Relaxed point defects in Cu2CdGeTe4 (I-42m)

Each is one defect in a periodic cell, named by the atoms that it adds and removes. Nearby atoms may have rearranged, and its site needn't be the most stable one. Unless it was free, the lattice is the bulk crystal's, which may come from another functional.

Cu in place of one Ge atom (Cd6Cu13Ge5Te24, charge -1), relaxed in r2SCAN:
48
Lattice="3.0914 -9.2743 -5.9979 3.0914 9.2743 -5.9979 9.2743 -3.0914 5.9979" pbc="T T T"
Cd 6.172 0.008 -11.949
Cu 6.114 -3.069 -8.979
Te 7.62 -4.703 -7.657
Te 10.853 -1.457 -7.648
Te 4.756 -1.406 -7.595
Te 7.586 1.424 -7.585
Te 4.733 4.686 -7.633
Cd 3.146 -3.033 -6.077
Ge 6.169 -6.169 -6.017
Cu 6.182 0.001 -6.016
Cd 9.212 3.031 -6.048
Ge 6.17 6.184 -5.98
Cd 9.166 -3.024 -5.925
Cd 3.17 3 -5.919
Te 7.638 -7.639 -4.386
Te 4.738 -4.697 -4.367
Te 10.899 -4.708 -4.371
Te 7.56 -1.374 -4.343
Te 13.823 -1.424 -4.317
Te 4.805 1.376 -4.342
Te 10.914 1.457 -4.346
Te 7.624 4.707 -4.34
Te 4.716 7.642 -4.306
Cu 6.15 -9.21 -2.992
Cu 3.162 -6.177 -3.002
Cu 9.269 -6.175 -3.027
Cu 6.249 -3.08 -3.01
Cu 12.405 -3.132 -3.012
Cu 9.286 -0.057 -3.031
Cu 3.131 0.03 -2.991
Cu 6.14 3.066 -2.994
Cu 9.244 6.185 -2.995
Te 10.729 -7.807 -1.655
Te 4.55 -1.673 -1.656
Te 1.61 1.617 -1.65
Te 7.835 1.62 -1.695
Te 10.751 4.548 -1.652
Te 7.809 -4.579 -1.631
Te 10.777 -1.661 -1.644
Ge 9.262 -9.275 -0.015
Ge 9.281 -3.103 -0.009
Cd 6.185 0.002 -0.041
Ge 9.259 3.087 -0.023
Te 7.806 -1.638 1.641
Te 10.735 1.63 1.627
Te 10.755 -4.544 1.653
Cu 9.314 -6.197 2.995
Cu 9.272 0.008 2.993

Cu in place of one Ge atom (Cd6Cu13Ge5Te24, charge -2, atomic moments summing to 0.8 μB), relaxed in r2SCAN:
48
Lattice="3.0914 -9.2743 -5.9979 3.0914 9.2743 -5.9979 9.2743 -3.0914 5.9979" pbc="T T T"
Cd 6.166 0.005 -11.943
Cu 6.116 -3.069 -8.978
Te 7.623 -4.705 -7.655
Te 10.869 -1.465 -7.647
Te 4.767 -1.399 -7.604
Te 7.589 1.425 -7.597
Te 4.73 4.7 -7.634
Cd 3.154 -3.025 -6.089
Ge 6.169 -6.16 -6.01
Cu 6.181 0.006 -6.01
Ge 12.353 -0.002 -6.006
Cd 9.209 3.022 -6.049
Ge 6.172 6.192 -5.983
Cd 9.167 -3.028 -5.92
Cd 3.166 3.004 -5.918
Te 7.641 -7.641 -4.386
Te 4.729 -4.694 -4.365
Te 10.898 -4.707 -4.375
Te 7.569 -1.386 -4.361
Te 4.793 1.39 -4.355
Te 13.822 -1.425 -4.315
Te 10.91 1.454 -4.343
Te 7.624 4.707 -4.343
Te 4.722 7.644 -4.303
Cu 6.161 -9.216 -2.974
Cu 3.152 -6.18 -2.991
Cu 9.271 -6.179 -3.021
Cu 6.252 -3.085 -3.008
Cu 12.405 -3.132 -3.006
Cu 9.281 -0.068 -3.03
Cu 3.122 0.036 -2.997
Cu 6.137 3.066 -2.993
Cu 9.25 6.18 -2.997
Te 10.732 -7.81 -1.651
Te 4.553 -1.665 -1.67
Te 7.832 1.616 -1.708
Te 7.811 -4.581 -1.623
Te 10.776 -1.656 -1.645
Te 1.61 1.618 -1.636
Te 10.745 4.543 -1.646
Cd 6.184 0.005 -0.05
Ge 9.287 -3.101 -0.011
Ge 9.247 3.078 -0.016
Te 7.807 -1.637 1.636
Te 10.734 1.63 1.624
Te 10.755 -4.543 1.651
Cu 9.308 -6.191 2.996
Cu 9.275 0.002 2.995

Cd in place of one Te atom (Cd7Cu12Ge6Te23, charge -2), relaxed in r2SCAN:
48
Lattice="3.0914 -9.2743 -5.9979 3.0914 9.2743 -5.9979 9.2743 -3.0914 5.9979" pbc="T T T"
Te 7.662 -1.334 -10.075
Cu 6.093 -3.022 -8.877
Cd 7.588 1.335 -8.22
Te 7.641 -4.717 -7.705
Te 10.9 -1.571 -7.659
Te 4.686 4.682 -7.643
Te 4.572 -1.551 -7.453
Cd 9.014 2.826 -6.388
Ge 6.163 -6.178 -6.062
Ge 6.236 0.086 -6.102
Cd 9.186 -3.09 -5.964
Ge 12.313 -0.069 -5.923
Cd 3.11 3.055 -5.947
Ge 6.069 6.189 -5.826
Te 7.776 -7.554 -4.465
Te 10.741 1.505 -4.462
Te 7.71 4.542 -4.46
Te 4.8 -4.646 -4.378
Te 10.932 -4.673 -4.348
Te 7.595 -1.453 -4.341
Te 4.689 1.386 -4.319
Te 13.919 -1.52 -4.216
Cu 6.566 -9.336 -3.232
Cu 3.019 -5.931 -3.234
Cu 9.25 6.049 -3.056
Cu 9.325 -6.13 -2.974
Cu 3.072 -0.083 -2.985
Cu 9.267 -0.014 -3.021
Cu 12.277 2.988 -3.021
Cu 6.169 3.065 -3.023
Cu 6.253 -3.098 -2.929
Cu 12.386 -3.119 -2.882
Te 10.674 -7.892 -1.652
Te 1.612 1.602 -1.692
Te 7.801 1.609 -1.658
Te 7.81 -4.605 -1.593
Te 4.501 -1.732 -1.623
Te 10.732 -1.609 -1.633
Te 10.745 4.504 -1.616
Cd 6.179 -0.093 -0.095
Cd 12.338 -12.347 -0.008
Cd 12.191 -6.262 0.05
Ge 9.258 -3.102 -0.01
Ge 9.24 3.08 0.014
Te 7.784 -1.664 1.643
Te 10.643 -4.574 1.699
Te 10.742 1.666 1.661
Cu 9.264 -0.008 2.968

Cd in place of one Te atom (Cd7Cu12Ge6Te23, charge -1, atomic moments summing to 0.6 μB), relaxed in r2SCAN:
48
Lattice="3.0914 -9.2743 -5.9979 3.0914 9.2743 -5.9979 9.2743 -3.0914 5.9979" pbc="T T T"
Cu 6.11 -3.07 -8.947
Cd 7.728 1.502 -8.032
Te 7.62 -4.734 -7.687
Te 10.84 -1.525 -7.629
Te 4.684 4.666 -7.63
Te 4.633 -1.538 -7.537
Cd 9.16 2.998 -6.191
Ge 6.152 -6.198 -6.055
Ge 6.247 0.089 -6.128
Cd 15.424 -3.085 -5.991
Ge 12.32 -0.036 -5.971
Cd 9.166 -3.112 -5.941
Cd 3.087 3.027 -5.93
Ge 6.13 6.174 -5.942
Te 7.729 -7.574 -4.43
Te 4.778 -4.68 -4.377
Te 10.92 -4.694 -4.353
Te 10.794 1.454 -4.393
Te 7.629 4.625 -4.385
Te 7.565 -1.459 -4.346
Te 13.846 -1.509 -4.266
Te 4.691 1.368 -4.335
Te 4.651 7.734 -4.244
Cu 6.458 -9.363 -3.248
Cu 2.988 -5.972 -3.235
Cu 9.321 -6.155 -2.977
Cu 3.053 -0.071 -2.983
Cu 9.239 -0.051 -3.012
Cu 6.133 3.042 -3.007
Cu 12.305 3.007 -3.007
Cu 9.217 6.108 -3.008
Cu 6.228 -3.115 -2.934
Cu 12.371 -3.127 -2.908
Te 10.704 -7.873 -1.661
Te 1.595 1.595 -1.681
Te 7.796 1.606 -1.676
Te 7.843 -4.575 -1.616
Te 4.524 -1.692 -1.649
Te 10.73 -1.625 -1.637
Te 10.727 4.517 -1.635
Cd 6.187 -0.055 -0.06
Cd 12.258 -6.231 0.014
Ge 9.268 -3.093 0.003
Ge 9.231 3.079 -0.006
Te 10.717 1.643 1.636
Te 10.663 -4.588 1.674
Te 7.774 -1.669 1.654
Cu 9.261 -0.021 2.964

Cd in place of one Ge atom (Cd7Cu12Ge5Te24, charge -2), loosely relaxed in r2SCAN:
48
Lattice="3.0914 -9.2743 -5.9979 3.0914 9.2743 -5.9979 9.2743 -3.0914 5.9979" pbc="T T T"
Cu 6.148 -3.12 -9.059
Te 4.654 -1.519 -7.766
Te 7.72 1.539 -7.752
Te 10.89 -1.477 -7.657
Te 7.612 -4.689 -7.644
Te 4.727 4.71 -7.647
Ge 6.167 -6.151 -6.004
Cd 9.203 -3.056 -5.963
Cd 6.169 0.012 -5.996
Ge 12.338 -0.003 -6.004
Cd 3.138 3.046 -5.955
Cd 9.241 3.041 -6.005
Cd 15.415 -3.093 -5.924
Te 7.673 -7.631 -4.413
Te 4.738 -4.655 -4.38
Te 10.872 -4.733 -4.41
Te 13.794 -1.419 -4.314
Te 10.912 1.448 -4.323
Te 7.639 4.728 -4.345
Te 4.738 7.637 -4.323
Te 7.714 -1.519 -4.238
Te 4.649 1.537 -4.225
Cu 12.335 -3.118 -3.059
Cu 6.227 -9.256 -3.032
Cu 9.279 -6.194 -3.009
Cu 3.125 -6.131 -3.049
Cu 9.325 -0.042 -2.951
Cu 6.172 3.136 -2.958
Cu 6.238 -3.131 -2.934
Cu 3.053 0.022 -2.938
Te 4.552 -1.652 -1.67
Te 7.831 1.63 -1.712
Te 10.721 -7.83 -1.644
Te 7.841 -4.605 -1.589
Te 10.79 -1.667 -1.616
Te 1.57 1.629 -1.591
Te 10.737 4.54 -1.63
Cd 12.386 -6.136 -0.074
Cd 6.205 0.003 -0.059
Ge 3.086 -3.086 0.002
Ge 9.301 -3.104 0.004
Ge 9.241 3.069 -0.012
Te 7.818 -1.639 1.632
Te 10.71 1.603 1.594
Te 10.749 -4.549 1.667
Cu 9.291 -6.181 3.01
Cu 6.187 -3.094 3
Cu 9.269 -0.004 2.998

Cd in place of one Ge atom (Cd7Cu12Ge5Te24, charge -1, atomic moments summing to 0.8 μB), loosely relaxed in r2SCAN:
48
Lattice="3.0914 -9.2743 -5.9979 3.0914 9.2743 -5.9979 9.2743 -3.0914 5.9979" pbc="T T T"
Cd 6.145 -0.001 -11.921
Cu 6.146 -3.116 -9.064
Te 4.64 -1.528 -7.76
Te 10.878 -1.467 -7.666
Te 7.724 1.541 -7.744
Te 7.61 -4.683 -7.644
Te 4.73 4.697 -7.65
Ge 6.165 -6.159 -6.014
Cd 9.207 -3.048 -5.966
Cd 6.17 0.011 -6.009
Ge 12.337 -0.006 -6.009
Cd 9.243 3.046 -5.995
Ge 6.173 6.18 -5.996
Cd 3.145 3.049 -5.947
Te 7.677 -7.624 -4.422
Te 4.747 -4.658 -4.384
Te 10.872 -4.734 -4.405
Te 13.798 -1.417 -4.312
Te 10.917 1.448 -4.325
Te 7.635 4.728 -4.343
Te 4.739 7.639 -4.323
Te 7.705 -1.515 -4.228
Te 4.658 1.524 -4.211
Cu 6.229 -9.238 -3.055
Cu 3.139 -6.129 -3.062
Cu 12.332 -3.114 -3.064
Cu 9.276 -6.189 -3.012
Cu 9.329 -0.043 -2.963
Cu 6.171 3.135 -2.96
Cu 9.271 6.181 -2.997
Cu 6.238 -3.13 -2.937
Cu 3.062 0.018 -2.93
Te 4.551 -1.659 -1.656
Te 7.832 1.628 -1.703
Te 10.715 -7.828 -1.647
Te 7.836 -4.607 -1.59
Te 10.792 -1.667 -1.608
Te 1.566 1.625 -1.599
Te 10.743 4.545 -1.634
Cd 12.372 -6.145 -0.061
Cd 6.208 -0.004 -0.052
Ge 9.294 -3.107 0.008
Ge 9.25 3.078 -0.02
Te 7.816 -1.642 1.638
Te 10.706 1.606 1.602
Te 10.75 -4.547 1.671
Cu 9.297 -6.185 3.009
Cu 9.264 -0.002 2.999

Ge in place of one Te atom (Cd6Cu12Ge7Te23, charge -2), relaxed in r2SCAN:
48
Lattice="3.0914 -9.2743 -5.9979 3.0914 9.2743 -5.9979 9.2743 -3.0914 5.9979" pbc="T T T"
Cd 6.187 0.005 -11.905
Cu 6.192 -3.051 -8.966
Cu 9.244 0.07 -8.855
Cu 6.253 3.06 -8.834
Ge 7.614 1.422 -7.882
Te 10.905 -1.493 -7.707
Te 4.682 4.724 -7.692
Te 7.65 -4.739 -7.649
Te 4.722 -1.464 -7.574
Ge 6.343 0.17 -6.187
Cd 9.046 2.868 -6.234
Ge 6.178 -6.173 -5.98
Cd 3.099 -3.103 -5.977
Cd 9.257 -3.054 -6.004
Ge 12.349 -0.071 -5.965
Cd 3.118 3.072 -5.995
Ge 6.118 6.164 -5.966
Te 10.921 -4.704 -4.352
Te 7.595 -1.433 -4.404
Te 4.752 1.421 -4.393
Te 10.866 1.475 -4.41
Te 7.655 4.679 -4.404
Te 7.645 -7.637 -4.331
Te 4.729 -4.735 -4.303
Te 4.779 7.709 -4.252
Te 13.91 -1.407 -4.239
Cu 9.263 -0.019 -3.051
Cu 9.285 -6.168 -2.983
Cu 6.214 -3.085 -2.988
Cu 12.422 -3.095 -2.983
Cu 3.109 -0.005 -3.009
Cu 6.18 3.078 -3.028
Te 10.742 -1.63 -1.672
Te 7.815 1.62 -1.673
Te 10.725 -7.831 -1.617
Te 7.792 -4.577 -1.615
Te 4.54 -1.661 -1.631
Te 1.635 1.615 -1.634
Te 10.749 4.562 -1.614
Ge 9.271 -3.091 -0.031
Cd 6.165 0.003 -0.007
Ge 9.26 3.088 -0.003
Te 10.72 -4.533 1.649
Te 7.832 -1.628 1.645
Te 10.755 1.658 1.651
Cu 9.236 -6.174 2.961
Cu 6.187 -3.129 2.956
Cu 9.295 0.014 3.017

Ge in place of one Cu atom (Cd6Cu11Ge7Te24, charge +3), relaxed in r2SCAN:
48
Lattice="3.0914 -9.2743 -5.9979 3.0914 9.2743 -5.9979 9.2743 -3.0914 5.9979" pbc="T T T"
Cu 6.207 -3.108 -9.008
Te 4.749 -1.492 -7.675
Te 10.885 -1.467 -7.655
Te 7.627 -4.73 -7.641
Te 7.707 1.417 -7.603
Te 4.634 4.761 -7.551
Ge 6.219 -6.275 -6.058
Cd 9.273 -3.118 -5.995
Ge 6.092 -0.038 -5.949
Te 7.684 -7.606 -4.352
Te 4.799 -4.626 -4.446
Te 7.631 -1.465 -4.362
Te 13.747 -1.536 -4.423
Te 10.942 -4.701 -4.344
Te 10.873 1.428 -4.332
Te 4.744 1.471 -4.291
Te 7.64 4.723 -4.289
Te 4.748 7.617 -4.344
Cu 6.235 -9.269 -3.081
Ge 3.08 -6.156 -3.025
Cu 9.308 -6.159 -2.994
Cu 3.079 -0.002 -3.013
Cu 9.231 -0.021 -2.988
Cu 6.212 -3.064 -2.942
Cu 12.365 -3.117 -2.911
Cu 6.202 3.097 -2.936
Te 10.743 -7.831 -1.694
Te 7.833 -4.558 -1.66
Te 4.55 -1.612 -1.669
Te 10.7 -1.647 -1.651
Te 1.611 1.627 -1.7
Te 7.825 1.629 -1.641
Te 10.743 4.526 -1.648
Ge 9.209 -9.197 -0.066
Cd 12.253 -6.113 -0.072
Cd 0.085 -0.069 -0.067
Ge 3.19 -3.053 0.043
Ge 9.247 -3.089 0.008
Cd 6.205 -0.007 0.002
Ge 9.272 3.088 0.005
Cd 6.234 -6.091 0.067
Cd 12.268 -0.118 0.096
Te 10.714 -4.534 1.649
Te 7.812 -1.64 1.655
Te 10.733 1.654 1.66
Cu 9.251 -6.188 2.949
Cu 6.196 -3.091 3.008
Cu 9.274 0 2.965

Ge in place of one Cu atom (Cd6Cu11Ge7Te24, charge +2, atomic moments summing to 0.7 μB), relaxed in r2SCAN:
48
Lattice="3.0914 -9.2743 -5.9979 3.0914 9.2743 -5.9979 9.2743 -3.0914 5.9979" pbc="T T T"
Cu 6.203 -3.105 -9.007
Te 7.651 -4.736 -7.672
Te 4.749 -1.477 -7.68
Te 10.888 -1.477 -7.674
Te 7.767 1.341 -7.528
Te 4.581 4.809 -7.519
Ge 6.22 -6.234 -6.063
Cd 9.268 -3.109 -6.002
Ge 6.128 -0.056 -5.941
Te 4.847 -4.572 -4.49
Te 13.705 -1.561 -4.457
Te 7.655 -7.615 -4.358
Te 4.725 7.637 -4.351
Te 10.914 -4.723 -4.349
Te 7.656 -1.466 -4.332
Te 10.912 1.441 -4.315
Te 4.754 1.462 -4.307
Te 7.636 4.737 -4.313
Cu 6.232 -9.292 -3.077
Ge 3.103 -6.161 -3.001
Cu 9.287 -6.176 -3.002
Cu 3.093 -0.001 -3.01
Cu 9.263 -0.004 -2.987
Cu 6.217 3.091 -2.968
Cu 6.233 -3.063 -2.923
Cu 12.338 -3.129 -2.924
Te 10.728 -7.839 -1.691
Te 4.549 -1.625 -1.66
Te 1.625 1.63 -1.695
Te 10.712 4.541 -1.655
Te 7.832 -4.574 -1.641
Te 10.707 -1.645 -1.64
Te 7.821 1.622 -1.645
Ge 9.204 -9.222 -0.063
Cd 12.268 -6.12 -0.085
Cd 0.054 -0.051 -0.075
Ge 3.145 -3.054 0.036
Ge 9.252 -3.092 0.008
Cd 6.19 -0.004 0.001
Ge 9.263 3.087 0.003
Cd 6.235 -6.12 0.083
Cd 12.279 -0.095 0.101
Te 10.728 -4.53 1.646
Te 7.813 -1.638 1.649
Te 10.717 1.656 1.67
Cu 9.249 -6.146 2.963
Cu 6.191 -3.087 2.995
Cu 9.274 -0.007 2.979

Ge in place of one Cd atom (Cd5Cu12Ge7Te24, charge +2), relaxed in r2SCAN:
48
Lattice="3.0914 -9.2743 -5.9979 3.0914 9.2743 -5.9979 9.2743 -3.0914 5.9979" pbc="T T T"
Cu 6.18 -3.062 -9.003
Cu 9.227 0.004 -8.991
Cu 6.192 3.047 -9.019
Te 7.604 -4.756 -7.678
Te 10.882 -1.484 -7.686
Te 4.726 4.695 -7.669
Te 4.716 -1.469 -7.631
Te 7.621 1.451 -7.595
Ge 6.155 -6.18 -5.963
Cd 9.233 -3.098 -6.007
Ge 6.147 -0.014 -5.964
Cd 9.285 3.086 -5.969
Te 7.626 -7.645 -4.357
Te 13.871 -1.527 -4.408
Te 4.646 7.713 -4.409
Te 4.718 -4.721 -4.34
Te 10.888 -4.705 -4.331
Te 7.638 -1.449 -4.34
Te 10.954 1.435 -4.31
Te 4.722 1.486 -4.316
Te 7.619 4.768 -4.329
Cu 9.26 -6.189 -3.006
Cu 6.211 -3.105 -3.002
Cu 12.395 -3.098 -3.003
Cu 3.074 0 -2.994
Cu 9.273 0.001 -3.003
Cu 6.207 3.101 -2.984
Te 10.734 -7.822 -1.683
Te 4.576 -1.627 -1.687
Te 10.748 -1.63 -1.672
Te 7.869 1.676 -1.669
Te 7.809 -4.572 -1.647
Te 1.565 1.549 -1.623
Te 10.799 4.597 -1.581
Ge 9.25 -9.255 -0.065
Ge 3.111 -3.082 -0.069
Cd 12.351 -6.196 -0.003
Ge 9.288 -3.106 -0.032
Cd 6.19 0.023 -0.02
Cd 12.355 -0.007 0.004
Ge 9.254 3.085 0.08
Te 10.731 -4.544 1.632
Te 7.832 -1.638 1.601
Te 10.739 1.623 1.689
Cu 9.299 -6.147 3.038
Cu 6.232 -3.091 2.996
Cu 9.271 -0.047 3.016
Ge 9.262 -3.085 5.987

Cd in place of one Cu atom (Cd17Cu31Ge16Te64, charge +1), relaxed in r2SCAN:
128
Lattice="0 -12.3657 -11.9957 -12.3657 0 -11.9957 12.3657 0 -11.9957" pbc="T T T"
Te 1.605 -11.029 -31.496
Cd -3.162 -9.329 -29.904
Te -1.446 -10.909 -28.311
Te 4.747 -10.928 -28.318
Te 1.455 -7.626 -28.313
Cu -6.176 -9.284 -26.994
Cu 0.012 -9.268 -26.976
Cu -3.089 -6.178 -26.984
Te 7.802 -10.736 -25.66
Te -4.553 -10.738 -25.638
Te 1.639 -10.734 -25.632
Te -1.635 -7.815 -25.638
Te 4.556 -7.81 -25.64
Te 1.634 -4.549 -25.634
Cd -0.004 -12.363 -23.973
Cd 6.169 -12.364 -23.979
Ge -9.224 -9.307 -24.044
Ge -3.093 -9.279 -23.997
Ge 3.093 -9.266 -23.994
Cd -6.182 -6.187 -23.975
Cd -0.004 -6.185 -23.975
Cd 6.175 -6.171 -23.982
Te 10.613 -10.861 -22.484
Te -7.81 -10.723 -22.331
Te -1.639 -10.723 -22.338
Te 4.54 -10.726 -22.341
Te -4.54 -7.819 -22.342
Te 1.639 -7.819 -22.339
Te 7.81 -7.822 -22.334
Te -1.642 -4.544 -22.336
Te 4.542 -4.541 -22.334
Te 1.639 -1.652 -22.348
Cu 3.094 -12.362 -20.991
Cd -12.363 -9.265 -20.98
Cu -6.17 -9.272 -20.993
Cu 0.001 -9.271 -20.995
Cu 6.173 -9.274 -20.994
Cu -3.086 -6.186 -20.992
Cu 3.092 -6.183 -20.993
Cu 0 -3.098 -20.993
Cu -3.132 -0.039 -20.953
Cu -9.216 -6.144 -20.939
Te -4.719 -10.91 -19.65
Te -4.719 -4.722 -19.652
Te -1.457 -1.466 -19.65
Te 1.458 -10.905 -19.65
Te 7.627 -10.907 -19.639
Te -7.619 -7.644 -19.629
Te -1.458 -7.645 -19.645
Te 4.721 -7.642 -19.647
Te 1.457 -4.729 -19.646
Te 7.63 -4.704 -19.638
Te 4.735 -1.477 -19.636
Te 10.757 -7.517 -19.496
Ge 0.005 -12.364 -18.003
Cd -3.094 -9.272 -17.988
Cd 3.083 -9.274 -17.988
Ge -6.167 -6.168 -17.991
Ge -0.007 -6.181 -18.001
Ge 6.173 -6.18 -18.004
Cd -9.267 -3.084 -17.978
Cd -3.101 -3.096 -17.981
Cd 3.082 -3.1 -17.987
Cd -9.21 -9.223 -17.909
Ge -12.337 -6.13 -17.949
Ge -0.031 -0.047 -17.949
Te 4.731 -10.91 -16.351
Te -1.454 -10.915 -16.35
Te -4.729 -7.634 -16.343
Te 1.451 -7.63 -16.346
Te 7.618 -7.616 -16.323
Te -7.632 -4.723 -16.342
Te -1.453 -4.723 -16.345
Te 4.729 -4.726 -16.343
Te 10.909 -4.711 -16.319
Te -4.725 -1.451 -16.341
Te 1.457 -1.467 -16.319
Te 7.632 -1.454 -16.341
Cu -3.094 -12.363 -15.002
Cu -6.181 -9.265 -14.996
Cu 0.004 -9.277 -15.008
Cu -9.262 -6.169 -14.988
Cu -3.093 -6.174 -15.003
Cu 3.095 -6.184 -15
Cu -12.353 -3.088 -14.992
Cu -6.174 -3.089 -14.994
Cu -0.004 -3.093 -14.992
Cu 6.186 -3.093 -14.994
Cu -9.266 -0.004 -15.004
Cu -3.093 -0.001 -14.99
Cu 3.092 -0.001 -14.988
Te 1.637 -10.733 -13.67
Te -1.63 -7.816 -13.672
Te 4.566 -7.815 -13.668
Te 1.647 -4.538 -13.663
Te -7.81 -1.629 -13.652
Te 10.717 -1.648 -13.668
Te -4.548 -4.554 -13.646
Te 7.81 -4.554 -13.642
Te -1.63 -1.631 -13.642
Te 4.553 -1.636 -13.645
Ge -3.14 -9.238 -12.05
Cd -0.053 -6.117 -12.053
Cd -12.319 -0.065 -12.059
Ge -9.26 -3.095 -12.008
Ge -3.102 -3.08 -12.007
Ge 3.09 -3.085 -11.996
Ge 9.271 -3.099 -11.998
Cd -6.18 -0.009 -11.988
Te 1.762 -7.678 -10.488
Te -1.64 -4.525 -10.35
Te 7.807 -1.647 -10.351
Te 4.559 -4.53 -10.346
Te -4.542 -1.635 -10.339
Te 1.641 -1.633 -10.341
Cu -3.133 -6.135 -9.042
Cu -6.182 -3.088 -9.001
Cu 0.003 -3.08 -8.997
Cu 6.186 -3.087 -8.994
Cu -9.23 -0.044 -9.04
Cu -3.083 0.001 -8.997
Te 1.461 -4.718 -7.657
Te 4.722 -1.46 -7.652
Te -1.456 -1.458 -7.646
Cd -3.089 -3.082 -5.987
Ge -6.176 0 -6.008
Ge 6.174 -0.012 -5.999
Te 1.453 -1.452 -4.348

One Cu vacancy (Cd16Cu31Ge16Te64, charge -1), relaxed in r2SCAN:
127
Lattice="0 -12.3657 -11.9957 -12.3657 0 -11.9957 12.3657 0 -11.9957" pbc="T T T"
Cu 3.064 -12.313 -32.914
Te 1.323 -10.88 -31.698
Ge 6.164 -12.356 -29.988
Cd 2.995 -9.319 -30.044
Te -1.452 -10.925 -28.36
Te 4.694 -10.89 -28.362
Te 1.434 -7.619 -28.354
Cu 3.089 -12.364 -26.994
Cu -6.167 -9.276 -26.997
Cu -0.003 -9.276 -27.004
Cu 6.162 -9.274 -26.996
Te 7.785 -10.743 -25.653
Te -1.636 -7.818 -25.651
Te -4.548 -10.741 -25.641
Te 1.623 -10.735 -25.648
Te 4.533 -7.812 -25.645
Te 1.621 -4.544 -25.642
Cd -6.195 -12.362 -23.975
Ge -3.099 -9.268 -24
Ge 3.08 -9.277 -23.999
Ge 9.251 -9.315 -23.982
Cd -0.014 -6.18 -23.989
Cd 6.164 -6.184 -23.976
Ge 3.059 -3.07 -23.984
Cd 12.307 -12.283 -23.904
Te -7.83 -10.729 -22.346
Te -1.645 -10.726 -22.344
Te 4.539 -10.723 -22.336
Te 10.739 -10.598 -22.278
Te -4.553 -7.819 -22.338
Te 1.63 -7.815 -22.344
Te 7.813 -7.81 -22.347
Te -1.642 -4.539 -22.343
Te 4.528 -4.53 -22.341
Te 1.633 -1.602 -22.321
Cu 9.328 -12.345 -21.061
Cu -6.197 -9.273 -20.993
Cu -0.004 -9.273 -20.994
Cu 6.19 -9.273 -20.992
Cu -3.091 -6.181 -20.992
Cu 3.093 -6.183 -20.99
Cu -0.001 -3.079 -20.994
Cu 6.177 -3.088 -20.99
Cu 9.298 -6.235 -20.915
Te 7.667 -10.914 -19.664
Te 11.03 -7.674 -19.699
Te -7.678 -7.648 -19.657
Te -4.73 -10.904 -19.639
Te 1.453 -10.907 -19.641
Te -1.465 -7.646 -19.637
Te 4.718 -7.649 -19.635
Te -4.74 -4.735 -19.641
Te 1.454 -4.722 -19.646
Te 7.633 -4.736 -19.645
Te -1.471 -1.466 -19.631
Te 4.718 -1.449 -19.642
Cd 9.34 -9.229 -18.055
Ge -0.016 -12.362 -17.994
Ge 6.191 -12.346 -18.01
Cd -3.105 -9.276 -17.972
Cd 3.082 -9.274 -17.973
Ge -6.212 -6.203 -18.008
Ge -0.003 -6.182 -17.995
Ge 6.182 -6.189 -17.992
Ge 12.32 -6.175 -18.012
Cd -3.104 -3.098 -17.98
Cd 3.089 -3.088 -17.983
Cd 9.251 -3.093 -17.982
Ge 0.032 -0.009 -18.01
Te 7.656 -7.652 -16.367
Te -1.455 -10.901 -16.331
Te 4.731 -10.909 -16.341
Te -4.746 -7.634 -16.339
Te 1.446 -7.635 -16.334
Te -7.642 -4.727 -16.345
Te -1.464 -4.74 -16.336
Te 4.728 -4.731 -16.341
Te 10.899 -4.705 -16.334
Te 1.453 -1.473 -16.329
Te -4.742 -1.449 -16.341
Te 7.624 -1.443 -16.339
Cu -3.092 -12.363 -14.993
Cu 3.089 -12.352 -14.988
Cu 0.004 -9.269 -14.971
Cu -9.291 -6.174 -15.002
Cu -3.099 -6.195 -14.987
Cu 3.086 -6.18 -14.993
Cu 9.268 -6.181 -14.999
Cu -6.186 -3.092 -14.992
Cu -0.001 -3.109 -14.988
Cu 6.182 -3.09 -14.993
Cu -3.086 -0.003 -15
Te 4.57 -7.808 -13.661
Te 1.641 -10.724 -13.617
Te -1.652 -7.827 -13.619
Te -4.555 -4.553 -13.641
Te 1.607 -4.583 -13.619
Te 7.815 -4.548 -13.642
Te -7.826 -1.635 -13.644
Te -1.637 -1.643 -13.648
Te 4.539 -1.639 -13.643
Te 10.748 -1.603 -13.621
Ge 3.094 -9.226 -11.986
Cd 6.17 -6.177 -11.983
Ge -3.083 -3.11 -11.988
Ge 3.074 -3.103 -12.005
Ge 9.274 -3.079 -12.005
Cd -0.01 -0.003 -11.993
Cd 6.175 -0.006 -11.981
Cd 0.033 -6.258 -11.908
Te 1.606 -7.944 -10.282
Te -1.651 -4.573 -10.323
Te 4.53 -4.543 -10.343
Te -4.546 -1.642 -10.347
Te 1.628 -1.638 -10.348
Te 7.823 -1.638 -10.341
Cu 3.048 -6.219 -9.067
Cu -0.006 -3.104 -8.997
Cu 6.177 -3.092 -8.999
Cu -3.094 -0.001 -8.995
Cu 3.089 -0.003 -8.997
Te 1.462 -4.73 -7.645
Te -1.465 -1.467 -7.646
Te 4.724 -1.458 -7.642
Cd 3.071 -3.091 -5.99
Te 1.449 -1.438 -4.342
Cu -0.002 -3.073 -2.993
